Relaxed point defects in Na3ErV2O8 (P21/c)

Each is one defect in a periodic cell, named by the atoms that it adds and removes. Nearby atoms may have rearranged, and its site needn't be the most stable one. Unless it was free, the lattice is the bulk crystal's, which may come from another functional.

Cd in place of one Na atom (CdEr8Na23O64V16, charge +1), relaxed in r2SCAN:
112
Lattice="0.3869 9.7011 7.142 -0.3869 9.7011 -7.142 -10.543 0 7.1592" pbc="T T T"
O -0.668 8.367 -5.375
O -2.007 10.939 -3.829
O -3.852 8.43 -3.328
O -1.246 8.356 -2.173
Na -0.145 6.217 -2.092
Na -0.161 15.869 -2.113
V -2.922 7.926 -1.963
O -5.22 11.069 -1.836
O -3.173 6.216 -1.719
Na -2.757 11.062 -1.487
O -1.67 3.504 -1.413
O -1.678 13.202 -1.424
O -3.507 8.751 -0.633
O -4.579 13.282 -0.195
Na -0.049 9.634 -0.055
Er -2.739 4.853 -0.003
Er -2.748 14.534 -0.006
Na -5.372 9.789 0.086
O -6.373 6.13 0.214
O -0.908 6.12 0.199
O -0.892 15.787 0.196
O -1.9 0.956 0.578
O -7.377 10.627 0.656
O -1.912 10.666 0.673
O -3.786 6.159 1.45
O -3.79 15.866 1.443
Na -8.097 8.309 1.479
Na -2.714 8.319 1.509
V -5.461 6.612 1.602
V -0.009 6.619 1.584
V -5.467 16.312 1.607
V -0.006 16.319 1.569
Na -2.784 18.008 1.564
O -2.296 3.463 1.728
O -7.765 13.159 1.732
O -2.303 13.194 1.73
O -0.269 8.332 1.847
V -2.519 1.756 1.948
O -5.659 8.328 1.86
V -8.009 11.446 1.969
V -2.539 11.484 1.987
O -4.182 1.308 2.134
Na -5.293 3.471 2.096
O -9.696 11.011 2.103
O -4.216 11.035 2.146
Na -5.313 13.178 2.1
O -6.089 5.804 2.922
O -0.619 5.796 2.906
O -6.088 15.492 2.926
O -0.618 15.545 2.913
O -7.129 10.937 3.367
O -1.637 10.998 3.382
Er 0.165 9.715 3.524
Na -2.579 14.603 3.535
Er -5.279 0.002 3.584
Na -2.553 4.867 3.552
Er -10.703 9.69 3.585
Er -5.276 9.705 3.585
Na -7.963 14.475 3.63
Na -7.944 4.755 3.657
O -8.908 8.39 3.749
O -3.38 8.498 3.837
O -9.937 3.863 4.241
O -4.461 3.906 4.237
O -9.932 13.591 4.248
O -4.46 13.586 4.236
O -6.325 8.349 4.993
O -6.382 18.08 5.004
Na -5.23 6.216 5.057
V -8.005 7.909 5.147
O -0.814 8.442 5.139
Na -5.24 15.939 5.064
V -2.517 7.954 5.223
V -8.041 17.625 5.171
O -10.308 11.054 5.299
O -4.858 11.065 5.313
O -8.242 6.203 5.424
O -2.742 6.237 5.41
O -8.255 15.92 5.418
V -10.543 3.075 5.58
V -5.082 3.081 5.554
Na -2.455 11.133 5.618
V -10.543 12.767 5.569
V -5.088 12.781 5.559
Na -7.804 1.365 5.664
O -6.761 3.516 5.715
Na -7.856 11.064 5.683
O -6.765 13.225 5.712
O -8.631 8.737 6.458
O -8.682 18.435 6.526
O -3.174 8.708 6.555
O -9.635 13.267 6.949
O -4.179 13.276 6.943
O -9.651 3.604 6.951
Cd 0.266 9.562 7.013
Na -5.127 9.653 7.119
Er -7.799 4.855 7.167
Er -7.803 14.54 7.161
O -5.976 6.123 7.356
O -7.02 10.634 7.818
O -8.875 6.197 8.571
Na -7.776 8.328 8.605
O -8.881 15.898 8.557
O -7.366 13.181 8.879
O -5.306 8.325 9.005
V -7.615 11.472 9.137
Na -10.395 13.175 9.238
Na -10.377 3.486 9.258
O -9.293 11.05 9.33
O -6.704 10.982 10.519
O -8.556 8.426 10.941
O -9.893 11.033 12.495

Cd in place of one Na atom (CdEr8Na23O64V16, charge -1), relaxed in r2SCAN:
112
Lattice="0.3869 9.7011 7.142 -0.3869 9.7011 -7.142 -10.543 0 7.1592" pbc="T T T"
O -0.696 8.328 -5.289
O -1.876 10.94 -4.099
Er -5.607 9.717 -3.481
Er -0.195 9.651 -3.531
O -3.869 8.335 -3.313
Na -0.18 6.146 -2.124
O -1.224 8.305 -2.081
Na -0.195 15.898 -2.076
V -2.925 7.891 -1.927
O -3.083 6.153 -1.811
O -5.731 11.068 -1.7
Cd -2.799 11.129 -1.652
O -1.56 13.38 -1.509
O -1.636 3.519 -1.433
O -3.631 8.456 -0.525
O -4.707 13.361 -0.169
Na -0.142 9.572 -0.104
Er -2.715 4.862 -0.029
Er -2.785 14.52 -0.044
Na -10.925 9.73 0.051
O -6.33 6.129 0.22
O -0.882 6.104 0.221
Na -5.217 9.914 0.213
O -0.973 15.837 0.198
O -1.967 10.525 0.763
O -7.335 10.614 0.767
Na -8.117 8.346 1.446
O -3.793 15.882 1.406
O -3.77 6.143 1.469
Na -2.716 18.017 1.513
V -5.438 6.619 1.619
V -0.008 6.608 1.621
Na -2.695 8.281 1.568
V -5.462 16.35 1.62
V -0.029 16.329 1.556
O -2.297 3.492 1.659
O -2.295 13.149 1.651
O -7.744 13.174 1.746
V -2.525 1.764 1.793
O -5.674 8.327 1.89
O -0.285 8.314 1.869
V -7.988 11.462 2.048
V -2.559 11.45 2.016
O -4.179 1.267 2.13
Na -5.282 3.452 2.067
Na -5.322 13.193 2.111
O -9.65 10.987 2.182
O -4.251 11.035 2.204
O -6.072 5.796 2.932
O -0.615 5.761 2.931
O -6.038 15.504 2.945
O -0.579 15.455 2.875
O -1.631 11.021 3.414
Na -2.582 14.607 3.439
O -7.113 10.991 3.463
Na -2.564 4.79 3.559
Er -5.305 9.689 3.634
Er 0.175 9.703 3.579
Na -7.931 14.554 3.61
Na -7.869 4.702 3.735
O -8.905 8.395 3.741
O -3.454 8.467 3.807
O -4.493 3.771 4.199
O -9.79 13.556 4.197
O -4.424 13.566 4.222
O -9.886 3.88 4.262
O -6.373 18.005 4.922
O -6.362 8.314 5
O -0.897 8.354 5.008
Na -5.278 6.207 5.11
Na -5.189 15.982 5.07
V -8.045 7.916 5.162
V -2.572 7.91 5.184
V -8.04 17.617 5.153
O -10.372 11.091 5.317
O -4.843 11.063 5.346
O -2.84 6.191 5.373
O -8.279 15.911 5.44
O -8.315 6.222 5.46
Na -2.428 11.144 5.53
V -10.455 12.827 5.544
V -10.51 3.06 5.581
V -5.176 3.09 5.57
V -5.072 12.785 5.553
Na -7.748 1.298 5.718
O -6.802 3.71 5.656
Na -7.885 11.084 5.705
O -6.736 13.25 5.712
O -3.212 8.665 6.526
O -8.665 8.782 6.455
O -8.61 18.476 6.477
O -4.17 13.288 6.936
O -9.632 3.565 6.985
O -9.567 13.284 6.958
Er -7.839 4.88 7.208
Er -7.777 14.574 7.18
Na -4.957 9.85 7.315
O -6.03 6.184 7.402
O -1.617 10.693 7.547
O -7.015 10.665 7.774
O -8.891 15.956 8.486
O -8.862 6.229 8.617
Na -7.764 8.369 8.609
O -7.353 13.188 8.903
O -5.299 8.354 9.045
V -7.623 11.468 9.114
Na -10.412 3.407 9.288
O -9.299 11.037 9.31
Na -10.382 13.184 9.262
O -6.719 10.915 10.462
O -8.574 8.406 10.917
O -9.874 11.054 12.462

Cd in place of one Na atom (CdEr8Na23O64V16, atomic moments summing to 0.9 μB), relaxed in r2SCAN:
112
Lattice="0.3869 9.7011 7.142 -0.3869 9.7011 -7.142 -10.543 0 7.1592" pbc="T T T"
O -0.657 8.351 -5.346
O -2.003 10.932 -3.828
Er -5.666 9.702 -3.554
O -3.84 8.43 -3.334
O -1.242 8.353 -2.154
Na -0.145 6.199 -2.112
Na -0.146 15.889 -2.109
V -2.922 7.924 -1.963
O -5.21 11.074 -1.831
O -3.184 6.215 -1.721
Na -2.75 11.067 -1.518
O -1.677 3.514 -1.433
O -1.679 13.2 -1.421
O -3.515 8.749 -0.634
O -4.573 13.296 -0.202
Na -0.061 9.623 -0.072
Er -2.733 4.842 -0.002
Er -2.727 14.551 -0.008
Na -5.378 9.787 0.083
O -6.366 6.121 0.223
O -0.907 6.118 0.192
O -0.898 15.806 0.189
O -7.365 10.647 0.673
O -1.919 10.669 0.652
O -3.783 6.169 1.447
O -3.788 15.87 1.444
Na -8.118 8.314 1.484
Na -2.711 8.323 1.505
Na -2.765 18.022 1.549
V -5.459 6.616 1.607
V -0.01 6.622 1.579
V -5.468 16.309 1.607
V -0.001 16.304 1.587
O -2.29 3.48 1.712
O -7.756 13.176 1.746
O -2.312 13.19 1.727
O -0.274 8.336 1.834
V -2.532 1.758 1.935
O -5.673 8.333 1.86
V -7.995 11.462 1.991
V -2.543 11.478 1.974
O -4.204 1.292 2.129
Na -5.283 3.457 2.081
O -9.673 11.022 2.137
O -4.222 11.027 2.135
Na -5.306 13.182 2.087
O -6.079 5.809 2.932
O -0.617 5.802 2.906
O -6.085 15.49 2.928
O -0.635 15.502 2.912
O -7.107 10.96 3.386
O -1.644 10.98 3.364
Na -2.56 4.866 3.532
Er 0.188 9.702 3.526
Na -2.595 14.606 3.529
Er -10.731 9.699 3.578
Er -5.272 9.701 3.587
Na -7.93 4.755 3.656
Na -7.956 14.475 3.653
O -8.906 8.406 3.766
O -3.406 8.47 3.814
O -9.917 3.882 4.246
O -4.467 3.904 4.229
O -9.934 13.587 4.246
O -4.469 13.582 4.226
O -6.324 8.357 5.004
O -6.36 18.091 5.002
Na -5.23 6.222 5.067
O -0.834 8.43 5.105
Na -5.256 15.952 5.072
V -8.004 7.914 5.158
V -2.529 7.938 5.201
V -8.031 17.622 5.184
O -10.305 11.054 5.307
O -4.845 11.061 5.315
O -8.237 6.204 5.425
O -2.757 6.22 5.396
O -8.264 15.901 5.435
V -10.544 3.081 5.571
V -5.079 3.084 5.554
Na -2.438 11.12 5.615
V -10.544 12.767 5.571
V -5.09 12.777 5.553
Na -7.822 1.342 5.679
O -6.762 3.512 5.719
Na -7.858 11.057 5.693
O -6.766 13.217 5.714
O -8.629 8.735 6.476
O -3.176 8.706 6.533
O -8.678 18.438 6.553
O -4.185 13.284 6.933
O -9.647 3.59 6.958
Cd 0.258 9.547 7.011
O -9.637 13.269 6.953
Na -5.102 9.673 7.143
Er -7.812 4.847 7.166
Er -7.816 14.556 7.162
O -5.975 6.111 7.357
O -1.518 10.66 7.693
O -7.013 10.635 7.824
O -8.874 6.205 8.56
Na -7.78 8.334 8.635
O -8.865 15.885 8.584
O -7.353 13.181 8.88
O -5.313 8.319 9.003
V -7.612 11.475 9.142
Na -10.395 3.469 9.253
O -9.294 11.063 9.326
Na -10.396 13.184 9.255
O -6.708 10.984 10.528
O -8.56 8.446 10.941
O -9.91 11.043 12.474

Cd in place of one Na atom (CdEr8Na23O64V16, charge +1), relaxed in HSE06:
112
Lattice="0.3869 9.7011 7.142 -0.3869 9.7011 -7.142 -10.543 0 7.1592" pbc="T T T"
O -0.657 8.36 -5.383
O -2 10.942 -3.849
O -3.859 8.426 -3.311
O -1.264 8.362 -2.184
Na -0.146 6.222 -2.09
Na -0.164 15.876 -2.112
V -2.926 7.93 -1.962
O -5.227 11.083 -1.841
O -3.165 6.228 -1.715
Na -2.756 11.068 -1.496
O -1.652 3.507 -1.404
O -1.661 13.205 -1.415
O -3.499 8.745 -0.642
O -4.572 13.278 -0.212
Na -0.052 9.633 -0.058
Er -2.74 4.854 -0.004
Er -2.747 14.534 -0.007
Na -5.367 9.791 0.087
O -6.379 6.134 0.233
O -0.913 6.122 0.216
O -0.897 15.791 0.211
O -1.899 0.954 0.587
O -7.379 10.635 0.665
O -1.921 10.671 0.679
O -3.802 6.154 1.438
O -3.808 15.861 1.431
Na -8.095 8.302 1.486
Na -2.715 8.312 1.515
V -5.464 6.609 1.605
V -0.014 6.616 1.587
V -5.472 16.309 1.609
V -0.01 16.318 1.566
Na -2.785 17.999 1.572
O -2.301 3.446 1.722
O -7.773 13.148 1.727
O -2.31 13.18 1.723
V -2.513 1.749 1.943
O -5.651 8.316 1.865
O -0.261 8.321 1.853
V -8.003 11.444 1.968
V -2.537 11.479 1.983
O -4.161 1.305 2.145
Na -5.291 3.464 2.089
O -9.675 11.005 2.113
Na -5.311 13.173 2.095
O -4.2 11.031 2.157
O -6.082 5.809 2.913
O -0.613 5.8 2.897
O -6.082 15.498 2.917
O -0.609 15.55 2.898
O -7.121 10.943 3.351
O -1.633 10.998 3.362
Na -2.556 4.868 3.549
Er 0.163 9.712 3.528
Na -2.58 14.605 3.53
Er -5.279 0.002 3.586
Er -10.703 9.687 3.582
Er -5.275 9.703 3.586
Na -7.96 14.474 3.632
Na -7.941 4.753 3.657
O -8.912 8.388 3.769
O -3.387 8.491 3.856
O -4.469 3.9 4.246
O -4.466 13.582 4.246
O -9.943 3.856 4.252
O -9.938 13.585 4.255
O -6.343 8.354 4.985
O -6.404 18.083 4.994
Na -5.232 6.225 5.063
O -0.831 8.446 5.134
Na -5.244 15.946 5.07
V -8.009 7.912 5.152
V -2.521 7.956 5.227
V -8.049 17.63 5.179
O -10.316 11.067 5.291
O -4.866 11.077 5.31
O -8.235 6.215 5.428
O -2.734 6.249 5.414
O -8.251 15.935 5.424
V -10.539 3.076 5.579
V -5.077 3.085 5.552
Na -2.455 11.139 5.612
V -10.539 12.772 5.565
V -5.084 12.785 5.557
Na -7.802 1.373 5.66
O -6.742 3.522 5.728
Na -7.855 11.071 5.679
O -6.748 13.23 5.724
O -8.624 8.733 6.451
O -3.168 8.703 6.546
O -8.681 18.437 6.521
O -9.645 3.6 6.932
O -9.631 13.266 6.932
O -4.173 13.272 6.925
Cd 0.265 9.563 7.01
Na -5.129 9.652 7.121
Er -7.799 4.857 7.168
Er -7.805 14.542 7.162
O -5.983 6.128 7.373
O -7.027 10.64 7.828
O -8.899 15.895 8.548
O -8.894 6.194 8.56
Na -7.78 8.322 8.615
O -7.373 13.167 8.873
O -5.302 8.312 9.011
V -7.611 11.468 9.136
Na -10.393 13.167 9.234
Na -10.373 3.478 9.251
O -9.275 11.045 9.344
O -6.698 10.986 10.503
O -8.561 8.424 10.963
O -9.904 11.039 12.499

Cd in place of one Na atom (CdEr8Na23O64V16, atomic moments summing to 1 μB), loosely relaxed in HSE06:
112
Lattice="0.3869 9.7011 7.142 -0.3869 9.7011 -7.142 -10.543 0 7.1592" pbc="T T T"
O -0.683 8.339 -5.336
O -1.995 10.957 -3.845
Er -5.69 9.677 -3.524
O -3.819 8.446 -3.322
O -1.249 8.353 -2.165
Na -0.142 6.209 -2.103
V -2.916 7.927 -1.966
O -5.188 11.1 -1.845
O -3.175 6.226 -1.727
Na -2.76 11.069 -1.508
O -1.656 3.519 -1.409
O -1.674 13.193 -1.421
O -3.497 8.737 -0.646
O -4.571 13.299 -0.218
Na -0.069 9.613 -0.071
Er -2.75 4.857 -0.015
Na -5.415 9.731 0.023
Er -2.734 14.533 -0.01
O -0.923 6.116 0.202
O -0.895 15.791 0.21
O -6.383 6.124 0.252
O -1.856 0.935 0.582
O -7.342 10.687 0.701
O -1.928 10.675 0.654
O -3.803 6.156 1.439
O -3.806 15.858 1.426
Na -8.119 8.308 1.47
Na -2.723 8.322 1.513
V -5.467 6.611 1.612
V -0.023 6.617 1.572
V -5.469 16.309 1.605
V -0.02 16.307 1.583
Na -2.785 18.003 1.562
O -2.29 3.443 1.697
O -2.317 13.181 1.721
O -0.294 8.317 1.826
O -7.774 13.178 1.755
V -2.498 1.743 1.927
O -5.664 8.318 1.862
V -7.99 11.472 2.002
V -2.539 11.474 1.969
O -4.139 1.292 2.12
Na -5.3 3.442 2.082
O -9.654 11.016 2.149
O -4.204 11.022 2.147
Na -5.306 13.172 2.089
O -6.075 5.822 2.932
O -0.613 5.797 2.887
O -6.074 15.503 2.917
O -0.644 15.526 2.9
O -1.634 10.982 3.331
O -7.106 10.975 3.387
Na -2.566 4.875 3.531
Na -2.616 14.611 3.517
Na -7.929 4.745 3.65
Er -10.707 9.685 3.58
Er -5.279 9.712 3.578
Na -7.965 14.496 3.663
O -8.909 8.396 3.781
O -3.414 8.471 3.845
O -4.482 3.91 4.238
O -9.946 13.55 4.246
O -4.484 13.58 4.245
O -9.936 3.881 4.26
O -6.344 8.363 4.988
Na -10.649 15.906 5.033
O -6.332 18.153 5.024
Na -5.233 6.235 5.074
O -0.854 8.435 5.099
Na -5.291 16.008 5.085
V -8.005 7.914 5.162
V -2.532 7.946 5.212
V -8.037 17.636 5.191
O -10.327 11.048 5.304
O -4.842 11.073 5.308
O -8.225 6.214 5.427
O -2.745 6.239 5.412
O -8.301 15.88 5.449
V -10.541 3.085 5.577
V -5.075 3.09 5.551
Na -2.413 11.123 5.595
V -10.551 12.754 5.564
V -5.086 12.777 5.561
Na -7.802 1.286 5.676
O -6.745 3.506 5.735
Na -7.865 11.069 5.702
O -6.747 13.206 5.745
O -8.617 8.725 6.47
O -3.169 8.702 6.533
O -8.696 18.46 6.601
O -9.643 3.588 6.942
O -9.645 13.248 6.929
O -4.173 13.269 6.927
Cd 0.293 9.53 6.997
Na -5.112 9.677 7.139
Er -7.844 14.577 7.122
Er -7.801 4.847 7.169
O -5.984 6.122 7.372
O -7.015 10.649 7.83
O -8.907 6.198 8.529
O -8.912 15.866 8.598
Na -7.783 8.323 8.668
O -7.37 13.177 8.863
O -5.285 8.31 9.002
V -7.601 11.486 9.137
Na -10.369 3.475 9.25
Na -10.393 13.165 9.249
O -9.268 11.071 9.344
O -6.664 11.034 10.499
Er -10.313 9.674 10.677
O -8.565 8.471 10.903
O -9.936 11.063 12.469

Cd in place of one Na atom (CdEr8Na23O64V16, charge -1), relaxed in HSE06:
112
Lattice="0.3869 9.7011 7.142 -0.3869 9.7011 -7.142 -10.543 0 7.1592" pbc="T T T"
O -0.661 8.139 -5.066
O -2.047 10.976 -3.864
Er -0.232 9.734 -3.57
O -3.785 8.479 -3.392
Na -0.176 6.301 -2.148
O -1.284 8.412 -2.096
Na -0.117 15.97 -2.088
V -2.951 7.955 -1.993
O -3.176 6.246 -1.751
O -5.256 11.06 -1.811
O -1.672 3.593 -1.489
Na -2.791 11.074 -1.506
O -1.681 13.215 -1.413
O -3.611 8.744 -0.695
O -8.712 8.597 -0.608
O -4.551 13.27 -0.203
Na -5.613 9.609 -0.051
Er -2.728 4.873 -0.012
Er -2.724 14.554 0.016
Cd -10.861 9.804 0.088
O -6.375 6.099 0.234
O -0.888 6.115 0.199
O -0.916 15.841 0.208
O -1.953 10.632 0.616
O -7.468 10.659 0.756
O -3.804 6.247 1.361
Na -2.688 8.339 1.443
O -3.809 15.903 1.387
Na -2.618 18.018 1.407
V -5.471 6.638 1.584
V 0.013 6.61 1.571
Na -8.221 8.311 1.583
V -0.021 16.2 1.638
V -5.466 16.336 1.574
O -2.349 3.549 1.738
O -2.327 13.133 1.723
O -7.7 13.221 1.728
O -0.203 8.313 1.812
O -5.766 8.325 1.853
V -2.542 11.429 1.943
V -2.67 1.855 2.002
Na -5.359 3.551 2.12
O -4.199 11.005 2.142
V -7.951 11.536 2.077
Na -5.273 13.183 2.094
O -4.336 1.467 2.264
O -9.593 11.169 2.401
O -6.027 5.801 2.905
O -0.595 5.807 2.885
O -0.662 15.292 2.863
O -6.069 15.528 2.886
O -1.637 10.905 3.3
O -6.986 11.065 3.419
Na -8.044 5.006 3.471
Na -8.014 14.545 3.547
Na -2.522 4.842 3.601
Er -5.26 9.698 3.58
O -3.517 8.339 3.735
Na -2.488 14.38 3.69
O -8.914 8.487 3.854
O -4.462 3.868 4.263
O -9.889 4.106 4.277
O -9.955 13.595 4.268
O -4.509 13.592 4.252
O -0.928 8.267 4.811
O -6.221 17.934 4.899
O -6.341 8.394 5.005
Na -5.188 15.844 5.031
Na -5.253 6.222 5.061
V -2.574 7.871 5.091
V -7.998 7.967 5.208
V -7.885 17.525 5.153
O -10.344 11.084 5.339
O -4.761 11.069 5.308
O -2.817 6.182 5.42
O -8.211 6.264 5.428
O -8.192 15.828 5.4
V -10.526 3.199 5.502
V -5.073 3.066 5.575
Na -2.309 11.071 5.582
V -10.559 12.787 5.579
V -5.065 12.756 5.573
Na -7.909 1.394 5.731
Na -7.853 11.062 5.695
O -6.73 3.506 5.754
O -6.732 13.146 5.797
O -3.109 8.726 6.401
O -8.585 8.762 6.537
O -9.622 3.55 6.927
O -4.166 13.296 6.925
O -9.655 13.277 6.952
Er -7.812 4.845 7.137
Na -10.533 9.71 7.163
Na -4.947 9.786 7.205
Er -7.816 14.522 7.164
O -5.99 6.131 7.352
O -6.941 10.657 7.84
O -1.855 10.747 7.777
O -8.866 6.177 8.566
O -8.874 15.804 8.639
Na -7.754 8.319 8.663
O -7.373 13.151 8.904
O -5.296 8.34 8.966
V -7.599 11.441 9.14
Na -10.426 3.435 9.239
O -9.266 10.985 9.24
Na -10.363 13.104 9.286
O -6.767 10.913 10.54
Er -10.315 9.662 10.718
Er -4.887 9.696 10.72
O -8.511 8.414 11.023
O -9.898 11.257 12.205
